Relaxed structures from a DFT study of HI adsorbed on Ir(111), with a quarter layer of O in fcc hollows (2×2)

They can include metastable forms and reference structures, such as a clean host or a free molecule. Learned potentials proposed many of the starting structures, and made any amorphous part.

A slab (HIIr64O4), relaxed in r2SCAN+rVV10 with the first 32 atoms held:
70
Lattice="10.8437 0 0 -5.4218 9.3909 0 0 0 25" pbc="T T F"
Ir 0 1.565 5
Ir 2.711 1.565 5
Ir 5.422 1.565 5
Ir 8.133 1.565 5
Ir -1.355 3.913 5
Ir 1.355 3.913 5
Ir 4.066 3.913 5
Ir 6.777 3.913 5
Ir -2.711 6.261 5
Ir 0 6.261 5
Ir 2.711 6.261 5
Ir 5.422 6.261 5
Ir -4.066 8.608 5
Ir -1.355 8.608 5
Ir 1.355 8.608 5
Ir 4.066 8.608 5
Ir 1.355 0.783 7.213
Ir 4.066 0.783 7.213
Ir 6.777 0.783 7.213
Ir 9.488 0.783 7.213
Ir 0 3.13 7.213
Ir 2.711 3.13 7.213
Ir 5.422 3.13 7.213
Ir 8.133 3.13 7.213
Ir -1.355 5.478 7.213
Ir 1.355 5.478 7.213
Ir 4.066 5.478 7.213
Ir 6.777 5.478 7.213
Ir -2.711 7.826 7.213
Ir 0 7.826 7.213
Ir 2.711 7.826 7.213
Ir 5.422 7.826 7.213
Ir 1.358 2.345 9.402
Ir 4.072 2.349 9.382
Ir 6.782 2.342 9.397
Ir -1.352 2.351 9.38
Ir -2.704 4.692 9.38
Ir 0 4.693 9.381
Ir 2.718 4.693 9.377
Ir 5.423 4.692 9.382
Ir -4.062 7.044 9.382
Ir -1.348 7.043 9.399
Ir 1.359 7.05 9.401
Ir 4.066 7.044 9.398
Ir -5.415 9.386 9.377
Ir -2.709 9.385 9.383
Ir 0.011 9.385 9.395
Ir 2.708 9.386 9.396
Ir 0.054 1.595 11.633
Ir 2.649 1.599 11.635
Ir 5.474 1.618 11.622
Ir 8.084 1.611 11.616
Ir 1.356 3.846 11.633
Ir -1.354 3.91 11.56
Ir 4.067 3.912 11.558
Ir 6.778 3.854 11.631
Ir -2.661 6.288 11.631
Ir -0.068 6.281 11.627
Ir 2.777 6.277 11.619
Ir 5.369 6.291 11.635
Ir -1.374 8.537 11.629
Ir 4.083 8.546 11.615
Ir -4.067 8.608 11.557
Ir 1.358 8.608 11.643
O 4.064 0.786 12.832
O 1.356 5.474 12.837
O 6.777 5.477 12.845
O 9.481 0.78 12.858
I 1.363 8.615 14.323
H 8.194 0.042 14.5

A slab (HIIr64O4), relaxed in r2SCAN+rVV10 with the first 32 atoms held:
70
Lattice="10.8437 0 0 -5.4218 9.3909 0 0 0 25" pbc="T T F"
Ir 0 1.565 5
Ir 2.711 1.565 5
Ir 5.422 1.565 5
Ir 8.133 1.565 5
Ir -1.355 3.913 5
Ir 1.355 3.913 5
Ir 4.066 3.913 5
Ir 6.777 3.913 5
Ir -2.711 6.261 5
Ir 0 6.261 5
Ir 2.711 6.261 5
Ir 5.422 6.261 5
Ir -4.066 8.608 5
Ir -1.355 8.608 5
Ir 1.355 8.608 5
Ir 4.066 8.608 5
Ir 1.355 0.783 7.213
Ir 4.066 0.783 7.213
Ir 6.777 0.783 7.213
Ir 9.488 0.783 7.213
Ir 0 3.13 7.213
Ir 2.711 3.13 7.213
Ir 5.422 3.13 7.213
Ir 8.133 3.13 7.213
Ir -1.355 5.478 7.213
Ir 1.355 5.478 7.213
Ir 4.066 5.478 7.213
Ir 6.777 5.478 7.213
Ir -2.711 7.826 7.213
Ir 0 7.826 7.213
Ir 2.711 7.826 7.213
Ir 5.422 7.826 7.213
Ir 0.015 0.005 9.374
Ir 2.718 0 9.385
Ir 8.138 0.002 9.379
Ir 4.071 2.348 9.386
Ir 6.785 2.346 9.399
Ir -1.353 2.354 9.405
Ir 1.357 2.361 9.424
Ir -2.703 4.689 9.398
Ir -0.015 4.684 9.404
Ir 2.714 4.687 9.374
Ir 5.43 4.69 9.383
Ir -4.05 7.044 9.382
Ir -1.339 7.032 9.425
Ir 1.355 7.046 9.377
Ir 4.069 7.041 9.414
Ir 0.006 9.389 9.381
Ir 2.78 6.303 11.534
Ir 0.054 1.562 11.625
Ir 2.661 1.606 11.647
Ir 5.472 1.592 11.636
Ir 8.064 1.573 11.627
Ir 6.746 3.85 11.628
Ir -1.36 3.907 11.639
Ir 1.356 3.891 11.592
Ir 4.048 3.931 11.555
Ir -2.677 6.309 11.629
Ir -0.011 6.271 11.585
Ir 5.389 6.302 11.634
Ir -1.341 8.547 11.637
Ir -4.054 8.614 11.561
Ir 1.365 8.585 11.558
Ir 4.089 8.569 11.629
O 4.071 0.783 12.845
O 6.765 5.478 12.848
O 9.479 0.774 12.857
O 1.163 5.362 13.126
H 0.583 5.034 13.858
I -1.47 3.864 14.28

A slab (HIIr64O4), relaxed in rev-vdW-DF2 with the first 32 atoms held:
70
Lattice="10.9141 0 0 -5.4571 9.4519 0 0 0 25.1625" pbc="T T F"
Ir 0 1.575 5.032
Ir 2.729 1.575 5.032
Ir 5.457 1.575 5.032
Ir 8.186 1.575 5.032
Ir -1.364 3.938 5.032
Ir 1.364 3.938 5.032
Ir 4.092 3.938 5.032
Ir 6.821 3.938 5.032
Ir -2.729 6.302 5.032
Ir 0 6.302 5.032
Ir 2.729 6.302 5.032
Ir 5.457 6.302 5.032
Ir -4.092 8.664 5.032
Ir -1.364 8.664 5.032
Ir 1.364 8.664 5.032
Ir 4.092 8.664 5.032
Ir 1.364 0.788 7.26
Ir 4.092 0.788 7.26
Ir 6.821 0.788 7.26
Ir 9.55 0.788 7.26
Ir 0 3.15 7.26
Ir 2.729 3.15 7.26
Ir 5.457 3.15 7.26
Ir 8.186 3.15 7.26
Ir -1.364 5.514 7.26
Ir 1.364 5.514 7.26
Ir 4.092 5.514 7.26
Ir 6.821 5.514 7.26
Ir -2.729 7.877 7.26
Ir 0 7.877 7.26
Ir 2.729 7.877 7.26
Ir 5.457 7.877 7.26
Ir 0.007 -0.001 9.44
Ir 4.095 2.363 9.443
Ir -2.72 4.721 9.45
Ir 2.732 4.721 9.44
Ir 5.458 4.722 9.443
Ir -4.089 7.09 9.443
Ir 1.367 7.09 9.441
Ir 0.006 9.449 9.441
Ir 2.729 9.449 9.441
Ir -2.727 9.45 9.443
Ir -1.361 2.37 9.463
Ir 1.364 2.363 9.466
Ir 6.827 2.363 9.464
Ir -0.005 4.721 9.463
Ir -1.361 7.084 9.464
Ir 4.099 7.086 9.469
Ir 4.096 3.938 11.632
Ir -4.091 8.662 11.632
Ir 1.367 8.663 11.634
Ir 0.061 1.589 11.7
Ir 2.681 1.603 11.707
Ir 5.504 1.601 11.704
Ir 8.123 1.591 11.692
Ir -1.363 3.938 11.714
Ir 1.383 3.879 11.7
Ir 6.802 3.877 11.687
Ir -2.684 6.349 11.687
Ir -0.044 6.348 11.692
Ir 2.783 6.33 11.706
Ir 5.409 6.33 11.705
Ir -1.363 8.611 11.704
Ir 4.095 8.602 11.706
O 4.094 0.787 12.938
O 9.546 0.783 12.932
O 1.367 5.519 12.932
O 6.833 5.507 12.95
I -1.387 3.951 14.419
H 8.1 4.776 14.562

A slab (HIIr64O4), relaxed in vdW-DF2 with the first 32 atoms held:
70
Lattice="11.2731 0 0 -5.6365 9.7628 0 0 0 25.99" pbc="T T F"
Ir 0 1.627 5.198
Ir 2.818 1.627 5.198
Ir 5.637 1.627 5.198
Ir 8.455 1.627 5.198
Ir -1.409 4.068 5.198
Ir 1.409 4.068 5.198
Ir 4.227 4.068 5.198
Ir 7.045 4.068 5.198
Ir -2.818 6.509 5.198
Ir 0 6.509 5.198
Ir 2.818 6.509 5.198
Ir 5.637 6.509 5.198
Ir -4.227 8.949 5.198
Ir -1.409 8.949 5.198
Ir 1.409 8.949 5.198
Ir 4.227 8.949 5.198
Ir 1.409 0.814 7.499
Ir 4.227 0.814 7.499
Ir 7.045 0.814 7.499
Ir 9.864 0.814 7.499
Ir 0 3.254 7.499
Ir 2.818 3.254 7.499
Ir 5.637 3.254 7.499
Ir 8.455 3.254 7.499
Ir -1.409 5.695 7.499
Ir 1.409 5.695 7.499
Ir 4.227 5.695 7.499
Ir 7.045 5.695 7.499
Ir -2.818 8.136 7.499
Ir 0 8.136 7.499
Ir 2.818 8.136 7.499
Ir 5.637 8.136 7.499
Ir 4.229 2.441 9.743
Ir 2.824 4.877 9.739
Ir 5.637 4.879 9.743
Ir -4.225 7.323 9.743
Ir 1.411 7.323 9.743
Ir -5.629 9.76 9.739
Ir -2.817 9.762 9.743
Ir 0.008 9.758 9.739
Ir 2.818 9.76 9.743
Ir -1.407 2.447 9.766
Ir 1.407 2.442 9.767
Ir 7.048 2.442 9.764
Ir -2.808 4.875 9.753
Ir -0.005 4.878 9.766
Ir -1.409 7.32 9.764
Ir 4.23 7.321 9.772
Ir 4.231 4.068 12.003
Ir -4.226 8.946 12.003
Ir 1.414 8.946 12.003
Ir 0.109 1.667 12.102
Ir 2.734 1.676 12.113
Ir 5.715 1.673 12.109
Ir 8.338 1.673 12.096
Ir 1.43 3.953 12.102
Ir 7.026 3.958 12.095
Ir -1.407 4.067 12.083
Ir -2.732 6.581 12.095
Ir -0.098 6.587 12.096
Ir 2.918 6.562 12.114
Ir 5.542 6.564 12.116
Ir 4.231 8.836 12.114
Ir -1.41 8.858 12.109
O 9.858 0.815 13.233
O 1.405 5.699 13.233
O 4.227 0.814 13.273
O 7.053 5.691 13.258
I -1.397 4.061 15.047
H -2.814 4.879 15.235

A slab (HIIr64O4), relaxed in RPBE with the first 32 atoms held:
70
Lattice="10.9911 0 0 -5.4956 9.5186 0 0 0 25.34" pbc="T T F"
Ir 0 1.586 5.068
Ir 2.748 1.586 5.068
Ir 5.496 1.586 5.068
Ir 8.244 1.586 5.068
Ir -1.373 3.966 5.068
Ir 1.373 3.966 5.068
Ir 4.121 3.966 5.068
Ir 6.869 3.966 5.068
Ir -2.748 6.346 5.068
Ir 0 6.346 5.068
Ir 2.748 6.346 5.068
Ir 5.496 6.346 5.068
Ir -4.121 8.725 5.068
Ir -1.373 8.725 5.068
Ir 1.373 8.725 5.068
Ir 4.121 8.725 5.068
Ir 1.373 0.794 7.311
Ir 4.121 0.794 7.311
Ir 6.869 0.794 7.311
Ir 9.617 0.794 7.311
Ir 0 3.173 7.311
Ir 2.748 3.173 7.311
Ir 5.496 3.173 7.311
Ir 8.244 3.173 7.311
Ir -1.373 5.553 7.311
Ir 1.373 5.553 7.311
Ir 4.121 5.553 7.311
Ir 6.869 5.553 7.311
Ir -2.748 7.932 7.311
Ir 0 7.932 7.311
Ir 2.748 7.932 7.311
Ir 5.496 7.932 7.311
Ir -1.371 2.388 9.528
Ir 1.374 2.38 9.532
Ir 4.124 2.38 9.505
Ir 6.876 2.38 9.529
Ir -2.737 4.753 9.516
Ir -0.006 4.753 9.528
Ir 2.752 4.754 9.502
Ir 5.497 4.754 9.505
Ir -4.117 7.14 9.505
Ir -1.371 7.133 9.529
Ir 1.376 7.141 9.504
Ir 4.127 7.136 9.53
Ir -5.488 9.517 9.502
Ir -2.747 9.516 9.505
Ir 0.007 9.515 9.502
Ir 2.747 9.516 9.504
Ir 4.125 3.965 11.706
Ir -4.119 8.723 11.706
Ir 1.376 8.724 11.709
Ir 0.063 1.6 11.78
Ir 2.7 1.614 11.789
Ir 5.543 1.612 11.785
Ir 8.178 1.603 11.774
Ir 1.394 3.905 11.78
Ir 6.852 3.903 11.773
Ir -1.373 3.966 11.811
Ir -2.701 6.392 11.773
Ir -0.047 6.393 11.774
Ir 2.805 6.377 11.785
Ir 5.441 6.378 11.785
Ir -1.373 8.671 11.785
Ir 4.123 8.659 11.785
O 4.123 0.792 13.032
O 9.614 0.781 13.019
O 1.383 5.561 13.019
O 6.869 5.553 13.03
I -1.316 3.932 14.588
H -2.714 4.74 14.897

A slab (HIIr64O4), relaxed in rev-vdW-DF2 with the first 32 atoms held:
70
Lattice="10.9141 0 0 -5.4571 9.4519 0 0 0 25.1625" pbc="T T F"
Ir 0 1.575 5.032
Ir 2.729 1.575 5.032
Ir 5.457 1.575 5.032
Ir 8.186 1.575 5.032
Ir -1.364 3.938 5.032
Ir 1.364 3.938 5.032
Ir 4.092 3.938 5.032
Ir 6.821 3.938 5.032
Ir -2.729 6.302 5.032
Ir 0 6.302 5.032
Ir 2.729 6.302 5.032
Ir 5.457 6.302 5.032
Ir -4.092 8.664 5.032
Ir -1.364 8.664 5.032
Ir 1.364 8.664 5.032
Ir 4.092 8.664 5.032
Ir 1.364 0.788 7.26
Ir 4.092 0.788 7.26
Ir 6.821 0.788 7.26
Ir 9.55 0.788 7.26
Ir 0 3.15 7.26
Ir 2.729 3.15 7.26
Ir 5.457 3.15 7.26
Ir 8.186 3.15 7.26
Ir -1.364 5.514 7.26
Ir 1.364 5.514 7.26
Ir 4.092 5.514 7.26
Ir 6.821 5.514 7.26
Ir -2.729 7.877 7.26
Ir 0 7.877 7.26
Ir 2.729 7.877 7.26
Ir 5.457 7.877 7.26
Ir 2.73 0.004 9.435
Ir 5.463 0 9.444
Ir 8.182 0.002 9.447
Ir 10.909 0.007 9.433
Ir -2.724 4.724 9.442
Ir 2.738 4.725 9.442
Ir -4.094 7.092 9.425
Ir -1.366 2.389 9.489
Ir 1.366 2.353 9.475
Ir 4.099 2.37 9.455
Ir 6.827 2.362 9.473
Ir 0.007 4.715 9.45
Ir 5.45 4.719 9.453
Ir -1.369 7.093 9.477
Ir 1.351 7.078 9.501
Ir 4.093 7.096 9.477
Ir 1.392 3.896 11.631
Ir -2.764 6.367 11.642
Ir 1.357 8.642 11.644
Ir -4.102 8.675 11.633
Ir 0.033 1.575 11.699
Ir 2.699 1.554 11.688
Ir 5.513 1.591 11.708
Ir 8.143 1.606 11.716
Ir 4.097 3.943 11.657
Ir 6.83 3.89 11.704
Ir -1.317 3.967 11.679
Ir -0.016 6.295 11.671
Ir 2.739 6.34 11.663
Ir 5.449 6.346 11.682
Ir -1.375 8.64 11.697
Ir 4.101 8.643 11.697
O 4.113 0.793 12.97
O 9.539 0.791 12.973
O 6.826 5.503 12.962
O -0.823 5.188 13.376
H -0.076 4.754 13.841
I 2.831 4.746 13.934

A slab (HIIr64O4), relaxed in vdW-DF2 with the first 32 atoms held:
70
Lattice="11.2731 0 0 -5.6365 9.7628 0 0 0 25.99" pbc="T T F"
Ir 0 1.627 5.198
Ir 2.818 1.627 5.198
Ir 5.637 1.627 5.198
Ir 8.455 1.627 5.198
Ir -1.409 4.068 5.198
Ir 1.409 4.068 5.198
Ir 4.227 4.068 5.198
Ir 7.045 4.068 5.198
Ir -2.818 6.509 5.198
Ir 0 6.509 5.198
Ir 2.818 6.509 5.198
Ir 5.637 6.509 5.198
Ir -4.227 8.949 5.198
Ir -1.409 8.949 5.198
Ir 1.409 8.949 5.198
Ir 4.227 8.949 5.198
Ir 1.409 0.814 7.499
Ir 4.227 0.814 7.499
Ir 7.045 0.814 7.499
Ir 9.864 0.814 7.499
Ir 0 3.254 7.499
Ir 2.818 3.254 7.499
Ir 5.637 3.254 7.499
Ir 8.455 3.254 7.499
Ir -1.409 5.695 7.499
Ir 1.409 5.695 7.499
Ir 4.227 5.695 7.499
Ir 7.045 5.695 7.499
Ir -2.818 8.136 7.499
Ir 0 8.136 7.499
Ir 2.818 8.136 7.499
Ir 5.637 8.136 7.499
Ir 2.819 0.005 9.734
Ir 5.643 0 9.747
Ir 8.45 0.004 9.748
Ir 11.266 0.005 9.731
Ir -2.815 4.878 9.745
Ir 0.002 4.871 9.743
Ir 2.832 4.879 9.739
Ir 7.043 7.324 9.725
Ir 1.407 2.428 9.771
Ir 4.236 2.449 9.765
Ir 7.047 2.442 9.781
Ir -1.416 2.47 9.804
Ir 5.63 4.874 9.758
Ir -1.419 7.33 9.775
Ir 1.389 7.308 9.818
Ir 4.221 7.332 9.782
Ir 1.445 4.007 11.979
Ir 4.216 4.077 12.035
Ir 2.825 6.543 12.048
Ir -2.83 6.613 12.038
Ir 1.399 8.92 12.022
Ir -4.238 8.966 12.007
Ir 2.738 1.63 12.091
Ir 0.08 1.651 12.103
Ir 5.733 1.669 12.125
Ir 8.369 1.679 12.126
Ir 7.055 3.972 12.12
Ir -1.345 4.091 12.059
Ir -0.013 6.499 12.052
Ir 5.592 6.592 12.078
Ir -1.423 8.867 12.107
Ir 4.234 8.878 12.104
O 4.247 0.818 13.289
O 9.849 0.82 13.298
O 7.045 5.675 13.287
O -0.827 5.35 13.808
H -0.095 4.941 14.308
I 3.087 5.017 14.505

A slab (HIIr64O4), relaxed in RPBE with the first 32 atoms held:
70
Lattice="10.9911 0 0 -5.4956 9.5186 0 0 0 25.34" pbc="T T F"
Ir 0 1.586 5.068
Ir 2.748 1.586 5.068
Ir 5.496 1.586 5.068
Ir 8.244 1.586 5.068
Ir -1.373 3.966 5.068
Ir 1.373 3.966 5.068
Ir 4.121 3.966 5.068
Ir 6.869 3.966 5.068
Ir -2.748 6.346 5.068
Ir 0 6.346 5.068
Ir 2.748 6.346 5.068
Ir 5.496 6.346 5.068
Ir -4.121 8.725 5.068
Ir -1.373 8.725 5.068
Ir 1.373 8.725 5.068
Ir 4.121 8.725 5.068
Ir 1.373 0.794 7.311
Ir 4.121 0.794 7.311
Ir 6.869 0.794 7.311
Ir 9.617 0.794 7.311
Ir 0 3.173 7.311
Ir 2.748 3.173 7.311
Ir 5.496 3.173 7.311
Ir 8.244 3.173 7.311
Ir -1.373 5.553 7.311
Ir 1.373 5.553 7.311
Ir 4.121 5.553 7.311
Ir 6.869 5.553 7.311
Ir -2.748 7.932 7.311
Ir 0 7.932 7.311
Ir 2.748 7.932 7.311
Ir 5.496 7.932 7.311
Ir 2.749 0.005 9.498
Ir 5.502 -0.001 9.507
Ir 8.239 0.001 9.509
Ir 10.985 0.007 9.495
Ir 1.376 2.369 9.541
Ir 4.129 2.388 9.519
Ir 6.875 2.379 9.54
Ir 0.008 4.747 9.517
Ir -2.744 4.757 9.505
Ir 2.757 4.758 9.508
Ir 5.488 4.751 9.517
Ir -4.123 7.142 9.488
Ir -1.379 7.143 9.542
Ir 4.121 7.146 9.543
Ir -1.376 2.407 9.554
Ir 1.36 7.127 9.569
Ir 1.406 3.92 11.71
Ir 4.123 3.973 11.738
Ir -2.788 6.414 11.72
Ir 2.759 6.384 11.746
Ir -4.132 8.737 11.708
Ir 1.366 8.702 11.721
Ir 0.031 1.585 11.778
Ir 2.719 1.561 11.769
Ir 5.551 1.601 11.791
Ir 8.2 1.617 11.799
Ir 6.879 3.918 11.786
Ir -1.322 3.998 11.759
Ir -0.019 6.339 11.75
Ir 5.49 6.392 11.762
Ir -1.385 8.702 11.776
Ir 4.13 8.706 11.777
O 4.143 0.795 13.064
O 9.606 0.797 13.068
O 6.873 5.543 13.054
O -0.827 5.215 13.489
H -0.068 4.78 13.925
I 2.863 4.787 14.049
